Relaxed surfaces of TiGeF6 (Cc)

Miller indices refer to the conventional cell with roughly a = 6.7 Å, b = 7.7 Å, c = 9.4 Å, beta = 104.2°. A slab's termination, or an adsorbate's site, needn't be the most stable one. Unless it was free, the lattice is the bulk crystal's, which may come from another functional.

A (010) slab (36 F, 6 Ge and 6 Ti atoms), relaxed in r2SCAN:
48
Lattice="6.6558 0 0 -2.3213 9.1192 0 0 0 25.5379" pbc="T T F"
F 0.23 1.238 7.478
F 4.788 3.452 7.531
F -0.732 5.905 7.723
F 3.459 7.826 7.755
Ti 5.469 4.551 8.737
Ti 0.019 0.151 8.829
F -0.689 8.538 8.841
F 3.601 5.386 8.925
F 4.693 0.726 8.956
F 0.417 3.866 8.971
Ge 2.401 6.83 9.064
Ge 3.322 1.93 9.504
F 4.623 3.2 10.071
F 3.653 7.809 10.125
F 0.271 1.183 10.25
F -0.93 5.63 10.445
F 3.5 1.063 11.244
F 1.832 3.328 11.385
F 2.538 5.878 11.56
F 0.302 7.674 11.643
Ge -1.069 6.376 12.185
Ti 2.224 4.508 12.667
F 0.293 5.141 12.676
F 2.763 8.623 12.663
F 1.453 0.582 12.862
F 3.924 4.063 12.875
Ti 1.064 9.067 12.871
Ge 0.091 1.817 13.353
F 1.463 3.115 13.895
F 3.698 1.318 13.977
F 0.671 7.888 14.153
F 2.34 5.622 14.294
F 0.231 1.07 15.093
F -0.89 5.742 15.288
F 4.814 3.25 15.413
F 3.463 7.76 15.467
Ge 2.161 6.49 16.034
Ge 3.562 2.27 16.474
F 4.762 0.826 16.612
F 3.532 5.286 16.582
F -0.744 8.426 16.567
F 0.472 3.979 16.697
Ti -1.142 4.711 16.709
Ti 4.309 9.111 16.801
F 0.429 1.345 17.815
F 4.62 3.267 17.782
F 3.627 8.012 18.007
F -0.931 5.797 18.059

A (110) slab (72 F, 12 Ge and 12 Ti atoms), relaxed in r2SCAN with the first 34 atoms held:
96
Lattice="9.41 0 0 1.6419 10.0404 0 0 0 29.5292" pbc="T T F"
Ge 6.526 2.225 12.293
Ge 7.347 7.245 12.293
Ge 1.821 3.049 12.984
Ge 2.642 8.07 12.984
F 7.424 0.738 13.155
F 8.245 5.758 13.155
F 2.824 0.234 13.353
F 4.977 1.93 13.382
F 3.645 5.254 13.353
F 5.798 6.95 13.382
F 9.682 2.029 13.465
F 10.503 7.049 13.465
F 1.019 4.449 14.019
F 1.84 9.469 14.019
F 5.965 4.592 14.487
F 6.786 9.612 14.487
F 2.719 2.461 14.599
F 3.54 7.481 14.599
Ti 3.884 0.796 14.67
Ti 4.704 5.816 14.67
Ti 8.589 0.958 14.806
Ti 9.409 5.978 14.806
F 7.529 2.354 15.13
F 8.349 7.374 15.13
F 8.56 4.814 15.836
F 9.381 9.834 15.836
F 0.439 1.353 15.98
F 4.903 1.838 16.039
F 3.855 5.006 15.996
F 1.26 6.373 15.98
F 5.724 6.858 16.039
F 4.676 10.026 15.996
Ge 5.706 3.101 17.236
Ge 6.526 8.122 17.236
Ge 3.381 7.183 8.137
F 5.651 9.565 8.061
F 10.343 9.83 8.148
Ge 7.646 2.328 8.153
Ge 2.721 2.479 8.19
F 4.583 4.414 8.255
F 6.068 1.315 8.437
F 1.277 1.286 8.529
F 9.428 4.327 8.466
F 6.612 6.073 8.546
F 1.853 6.266 8.598
F 2.954 8.632 9.334
F 6.89 3.625 9.363
F 7.886 8.893 9.393
F 3.729 1.611 9.548
Ti 6.555 10.017 9.529
F 2.179 3.616 9.55
Ti 5.594 5.065 9.612
Ti 0.124 0.065 9.745
F 4.271 6.503 9.697
F 8.348 1.633 9.818
Ti 10.143 5.066 9.996
F 9.034 6.425 10.233
F 5.58 9.117 10.703
F 4.882 4.014 10.903
F 10.209 9.137 10.854
F 1.191 0.756 11.002
F 5.79 0.944 11.066
F 9.39 3.923 11.142
F 2.018 5.638 11.115
F 6.516 5.95 11.134
Ge 1.277 3.335 17.776
F 6.661 1.621 17.991
Ge 1.753 8.957 17.984
F 7.362 6.641 18.129
F 1.96 1.553 18.344
F 4.946 7.864 18.267
F 9.029 2.736 18.357
F 2.732 6.259 18.391
F 9.638 7.899 18.415
F 4.264 2.641 18.452
F 8.662 0.268 19.071
F 9.468 5.262 19.077
F 5.02 5.489 19.457
F 2.04 3.562 19.648
F 2.717 8.502 19.559
Ti 7.75 1.9 19.728
F 6.882 3.441 19.727
Ti 8.629 6.694 19.712
Ti 3.862 6.792 19.66
F 4.075 0.318 19.782
F 7.492 8.446 19.922
Ti 3.092 1.998 19.956
F 6.596 0.922 20.678
F 7.46 5.983 20.804
F 5.051 7.968 20.825
F 9.729 7.296 20.935
F 8.929 2.237 20.969
F 2.025 1.165 21.059
F 4.176 2.719 21.114
F 3.046 6.249 21.103
Ge 6.409 9.223 21.238

A (11-1) slab (36 F, 6 Ge and 6 Ti atoms), relaxed in r2SCAN with the first 22 atoms held:
48
Lattice="5.0869 0 0 -2.2511 9.6905 0 0 0 29.4557" pbc="T T F"
F 3.681 3.339 11.822
F 1.647 7.489 12.087
F 3.068 0.797 12.341
F 0.473 1.691 12.632
F -1.14 8.522 12.759
F 3.668 5.882 13.007
Ge 1.051 4.452 13.426
Ti 2.942 7.375 13.653
F 1.487 6.119 14.315
F 1.749 8.794 14.402
F 2.308 3.524 14.536
F -0.201 4.105 14.836
Ge 2.624 0.22 15.132
F -1.208 7.443 15.154
F 3.947 1.628 15.299
Ti 3.541 3.428 16.151
F 2.948 5.042 16.559
F 0.914 9.192 16.824
F 2.335 2.5 17.078
F -0.26 3.394 17.369
F 0.379 0.534 17.496
F 2.935 7.584 17.744
F 2.641 5.76 7.268
F -0.63 7.495 8.101
F -0.202 4.798 8.332
Ti 3.641 6.026 8.687
Ge 1.777 2.978 8.81
F 2.572 4.536 9.591
F 2.198 7.099 9.574
F 3.048 1.92 9.763
F 0.598 2.801 10.244
F 4.888 0.248 10.427
F -0.348 6.442 10.403
Ge 0.762 8.051 10.426
Ti 4.293 1.702 11.376
Ge 0.193 6.206 18.132
Ti 2.172 9.055 18.375
F 0.715 7.854 19.032
F 3.175 0.841 19.064
F 1.516 5.282 19.142
Ge 1.831 2.146 19.193
F 3.199 3.357 19.557
F -0.999 5.859 19.584
F -2.086 9.191 19.919
Ti 2.725 5.028 20.806
F 1.501 3.866 21.367
F 2.139 6.546 21.429
F 3.988 4.625 21.936

A (100) slab (48 F, 8 Ge and 8 Ti atoms), relaxed in r2SCAN with the first 24 atoms held:
64
Lattice="7.6944 0 0 0 9.41 0 0 0 27.0362" pbc="T T F"
Ti 3.953 3.884 11.699
Ti 3.741 8.589 11.699
F 5.419 0.198 12.079
F 2.275 4.903 12.079
Ge 7.156 1.001 12.185
Ge 0.538 5.706 12.185
F 2.685 0.439 12.345
F 5.009 5.144 12.345
F 3.722 3.034 13.236
F 0.065 4.156 13.208
F 3.972 7.739 13.236
F 7.63 8.861 13.208
F 6.57 1.898 13.8
F 1.124 6.603 13.8
F 1.383 2.003 14.276
F 6.312 6.708 14.276
Ti 0.106 3.063 14.924
Ti 7.589 7.768 14.924
F 6.123 4.082 15.304
F 1.572 8.787 15.304
Ge 3.309 0.18 15.41
Ge 4.385 4.885 15.41
F 1.162 4.323 15.57
F 6.532 9.028 15.57
F 6.703 4.156 7.201
F 0.992 8.861 7.201
F 1.512 3.544 7.924
F 6.182 8.249 7.924
F 6.716 1.409 8.379
F 0.979 6.114 8.379
Ti 0.143 4.559 8.487
Ti 7.551 9.264 8.487
Ge 3.123 1.746 8.968
Ge 4.571 6.451 8.968
F 1.443 0.967 9.224
F 6.252 5.672 9.224
F 3.833 0.269 9.989
F 3.862 4.974 9.989
F 0.125 3.866 10.133
F 7.569 8.571 10.133
F 2.75 2.702 10.584
F 4.945 7.407 10.584
F 5.258 2.857 11.031
F 2.436 7.562 11.031
F 3.887 3.366 16.428
F 3.808 8.071 16.428
F 7.599 2.274 16.546
F 0.095 6.979 16.546
F 2.63 1.059 16.958
F 5.064 5.764 16.958
F 5.109 1.207 17.434
F 2.586 5.912 17.434
Ti 3.835 2.217 18.164
Ti 3.859 6.922 18.164
F 2.098 3.182 18.372
F 5.596 7.887 18.372
Ge 0.191 3.432 18.538
Ge 7.503 8.137 18.538
F 4.906 3.44 18.858
F 2.789 8.145 18.858
F 0.022 1.898 19.349
F 7.673 6.603 19.349
F 3.502 1.3 19.609
F 4.192 6.005 19.609
